Relaxed crystal structures

NaCl·2H2O (P21/c), relaxed in r2SCAN+rVV10:
{"group": "P2_1/c", "cell": {"a": 6.281, "b": 10.021, "c": 6.423, "beta": 115.24}, "sites": [["Na", "4e", 0.0183, 0.1692, 0.4535], ["O", "4e", 0.2156, 0.6785, 0.8296], ["O", "4e", 0.2319, 0.0101, 0.7345], ["H", "4e", 0.2248, 0.5874, 0.7798], ["H", "4e", 0.2527, 0.0418, 0.8856], ["H", "4e", 0.3744, 0.6955, 0.9451], ["H", "4e", 0.386, 0.5212, 0.2536], ["Cl", "4e", 0.2904, 0.122, 0.2159]]}

Na6Hf2O7 (P-1), relaxed in r2SCAN+rVV10:
{"group": "P-1", "cell": {"a": 5.551, "b": 5.654, "c": 6.504, "alpha": 87.32, "beta": 73.8, "gamma": 77.15}, "sites": [["Na", "2i", 0.2486, 0.5887, 0.4376], ["Na", "2i", 0.2776, 0.1174, 0.177], ["Na", "2i", 0.2986, 0.1522, 0.6846], ["Hf", "2i", 0.2418, 0.6445, 0.9309], ["O", "1a", 0, 0, 0], ["O", "2i", 0.0032, 0.5048, 0.7878], ["O", "2i", 0.444, 0.7561, 0.6531], ["O", "2i", 0.4821, 0.7028, 0.1111]]}

Na6Hf2O7 (C2/c), relaxed in r2SCAN+rVV10:
{"group": "C2/c", "cell": {"a": 11.165, "b": 6.382, "c": 10.751, "beta": 101.97}, "sites": [["Hf", "8f", 0.1836, 0.1241, 0.3677], ["Na", "8f", 0.1986, 0.6287, 0.3817], ["Na", "8f", 0.4346, 0.8569, 0.4044], ["Na", "8f", 0.4301, 0.3951, 0.3826], ["O", "4e", 0, 0.1542, 0.25], ["O", "8f", 0.3543, 0.1446, 0.4994], ["O", "8f", 0.2462, 0.3958, 0.244], ["O", "8f", 0.1255, 0.9014, 0.4652]]}

Na2Pd3O4 (Immm), relaxed in r2SCAN+rVV10:
{"group": "Immm", "cell": {"a": 3.048, "b": 5.45, "c": 13.013}, "sites": [["Na", "4i", 0, 0, 0.2027], ["Pd", "2b", 0, 0.5, 0.5], ["Pd", "4j", 0.5, 0, 0.3929], ["O", "8l", 0, 0.2467, 0.3834]]}

Na5YO4 (Immm), relaxed in r2SCAN+rVV10:
{"group": "Immm", "cell": {"a": 3.5, "b": 6.278, "c": 12.825}, "sites": [["Na", "2a", 0, 0, 0], ["Na", "8l", 0, 0.2369, 0.3255], ["Y", "2d", 0.5, 0, 0.5], ["O", "4h", 0, 0.2396, 0.5], ["O", "4j", 0.5, 0, 0.314]]}

Na5YO4 (Pbca), relaxed in r2SCAN+rVV10:
{"group": "Pbca", "cell": {"a": 10.782, "b": 10.694, "c": 10.805}, "sites": [["Y", "8c", 0.145, 0.1177, 0.117], ["Na", "8c", 0.1168, 0.4003, 0.1613], ["Na", "8c", 0.1071, 0.1398, 0.3978], ["Na", "8c", 0.3677, 0.1023, 0.3542], ["Na", "8c", 0.3915, 0.3309, 0.1193], ["Na", "8c", 0.3518, 0.3722, 0.3787], ["O", "8c", 0.2513, -0.0147, 0.009], ["O", "8c", 0.0074, 0.2418, 0.041], ["O", "8c", 0.0397, 0.0026, 0.2388], ["O", "8c", 0.2436, 0.2355, 0.2439]]}

Na5YO4 (Pmmn), relaxed in r2SCAN+rVV10:
{"group": "Pmmn", "origin": 2, "cell": {"a": 7.725, "b": 7.473, "c": 5.483}, "sites": [["Y", "2a", 0.25, 0.25, 0.2786], ["Na", "2b", 0.25, 0.75, 0.2893], ["Na", "8g", 0.5575, 0.5099, 0.2456], ["O", "4e", 0.25, 0.0111, 0.0697], ["O", "4f", 0.0152, 0.25, 0.489]]}
